Relaxed surfaces of ZnNiP2S6 (P21/c)

Miller indices refer to the conventional cell with roughly a = 6.0 Å, b = 10.3 Å, c = 13.1 Å, beta = 107.1°. A slab's termination, or an adsorbate's site, needn't be the most stable one. Unless it was free, the lattice is the bulk crystal's, which may come from another functional.

A (001) slab (8 Ni, 16 P, 48 S and 8 Zn atoms), relaxed in r2SCAN+rVV10:
80
Lattice="10.3571 0 0 0 11.913 0 0 0 24.8571" pbc="T T F"
S 4.418 1.454 7.646
S 4.418 7.41 7.646
S 7.876 1.288 7.7
S 0.843 1.422 7.723
S 2.634 4.334 7.707
S 6.011 4.399 7.738
S 9.601 4.489 7.742
S 7.876 7.244 7.7
S 0.843 7.379 7.723
S 2.634 10.291 7.707
S 6.011 10.355 7.738
S 9.601 10.445 7.742
P 6.049 0.451 8.181
P 0.949 3.368 8.164
P 6.049 6.407 8.181
P 0.949 9.324 8.164
Zn 7.864 3.338 8.962
Zn 7.864 9.294 8.962
Ni 4.305 3.367 9.127
Ni 4.305 9.324 9.127
Ni 9.599 0.467 9.187
Ni 9.599 6.424 9.187
P 0.841 3.407 10.348
P 0.841 9.364 10.348
P 6.028 0.529 10.367
P 6.028 6.485 10.367
S 9.511 2.37 10.788
S 5.975 2.502 10.757
S 9.511 8.326 10.788
S 5.975 8.459 10.757
S 4.454 5.278 10.888
S 0.595 5.376 10.915
S 7.765 5.522 10.89
S 4.454 11.235 10.888
S 0.595 11.332 10.915
S 7.765 11.478 10.89
S 2.668 2.7 10.967
S 2.668 8.656 10.967
Zn 2.561 0.461 11.523
Zn 2.561 6.417 11.523
Zn 7.796 5.496 13.334
Zn 7.796 11.452 13.334
S 9.762 0.581 13.942
S 7.689 3.257 13.89
S 9.762 6.537 13.942
S 7.689 9.213 13.89
S 2.593 0.435 13.967
S 5.903 0.678 13.969
S 2.593 6.391 13.967
S 5.903 6.635 13.969
S 4.382 3.454 14.1
S 0.846 3.587 14.069
S 4.382 9.411 14.1
S 0.846 9.543 14.069
P 9.516 2.549 14.509
P 4.329 5.428 14.49
P 9.516 8.506 14.509
P 4.329 11.384 14.49
Ni 6.052 2.589 15.73
Ni 0.758 5.489 15.67
Ni 6.052 8.546 15.73
Ni 0.758 11.446 15.67
Zn 2.493 2.619 15.895
Zn 2.493 8.575 15.895
P 9.408 2.589 16.693
P 4.309 5.506 16.676
P 9.408 8.545 16.693
P 4.309 11.462 16.676
S 0.756 1.468 17.115
S 4.346 1.558 17.119
S 9.514 4.534 17.134
S 0.756 7.424 17.115
S 4.346 7.514 17.119
S 9.514 10.491 17.134
S 7.723 1.622 17.15
S 5.94 4.503 17.211
S 2.481 4.669 17.157
S 7.723 7.579 17.15
S 5.94 10.459 17.211
S 2.481 10.625 17.157
